Relaxed structures from a DFT study of the etch step (*Si)2(*SiCl)Si• + HF(g) → (*Si)2(*SiCl)SiF + H(g) (the dangling bond taking F from HF) on Si(100)-(2×1), with one Cl on each dimer atom

They can include metastable forms, forms that only their symmetry keeps from distorting, and reference structures, such as a clean host or a free molecule. Many lattices were held, and may come from another functional. Learned potentials proposed many of the starting structures, and made any amorphous part.

A slab (7 Cl, 1 F, 16 H and 56 Si atoms), relaxed in r2SCAN+rVV10 with the first 32 atoms held:
80
Lattice="10.8715 0 0 0 10.8715 0 0 0 22.5" pbc="T T F"
H 0.805 0.805 6.004
H 6.24 0.804 6
H 1.913 1.913 6.004
H 7.35 1.914 6
H 3.523 3.523 6.004
H 8.958 3.522 6
H 4.63 4.63 6.004
H 10.068 4.632 6
H 0.804 6.24 6
H 6.241 6.241 6.004
H 7.348 7.348 6.004
H 1.914 7.35 6
H 3.522 8.958 6
H 8.959 8.959 6.004
H 4.632 10.068 6
H 10.066 10.066 6.004
Si 0 0 6.927
Si 5.436 0 6.927
Si 2.718 2.718 6.927
Si 8.154 2.718 6.927
Si 0 5.436 6.927
Si 5.436 5.436 6.927
Si 2.718 8.154 6.927
Si 8.154 8.154 6.927
Si 4.077 1.359 8.286
Si 9.513 1.359 8.286
Si 1.359 4.077 8.286
Si 6.795 4.077 8.286
Si 4.077 6.795 8.286
Si 9.513 6.795 8.286
Si 1.359 9.513 8.286
Si 6.795 9.513 8.286
Si 8.132 0.021 9.641
Si 5.459 2.695 9.641
Si 10.851 2.74 9.641
Si 8.174 5.415 9.642
Si 2.697 5.457 9.64
Si 0.022 8.133 9.641
Si 5.414 8.176 9.641
Si 2.74 10.852 9.642
Si 1.361 1.363 10.922
Si 4.077 4.075 10.917
Si 6.793 6.796 10.922
Si 9.512 9.513 10.92
Si 6.796 1.357 11.076
Si 9.511 4.076 11.073
Si 1.36 6.795 11.073
Si 4.078 9.514 11.074
Si 0.001 0.002 12.238
Si 2.722 2.72 12.244
Si 5.433 5.433 12.238
Si 8.153 8.154 12.242
Si 5.438 -0.001 12.474
Si 8.155 2.716 12.471
Si 10.87 5.435 12.466
Si 2.719 8.156 12.466
Si 9.58 1.292 13.722
Si 4.015 1.424 13.723
Si 1.423 4.016 13.718
Si 6.729 4.14 13.716
Si 4.14 6.732 13.717
Si 9.448 6.859 13.716
Si 6.863 9.447 13.727
Si 1.295 9.58 13.716
Si 2.214 0.504 14.931
Si 0.506 2.218 14.927
Si 4.933 3.224 14.932
Si 3.224 4.933 14.926
Si 7.652 5.936 14.926
Si 5.939 7.644 14.929
Si 10.376 8.65 14.928
Si 8.665 10.364 14.936
F 2.836 5.324 16.432
Cl 0.027 8.123 16.848
Cl 2.707 0.012 16.866
Cl 0.027 2.742 16.858
Cl 5.428 2.747 16.872
Cl 8.149 5.432 16.857
Cl 5.422 8.115 16.864
Cl 8.171 10.865 16.868
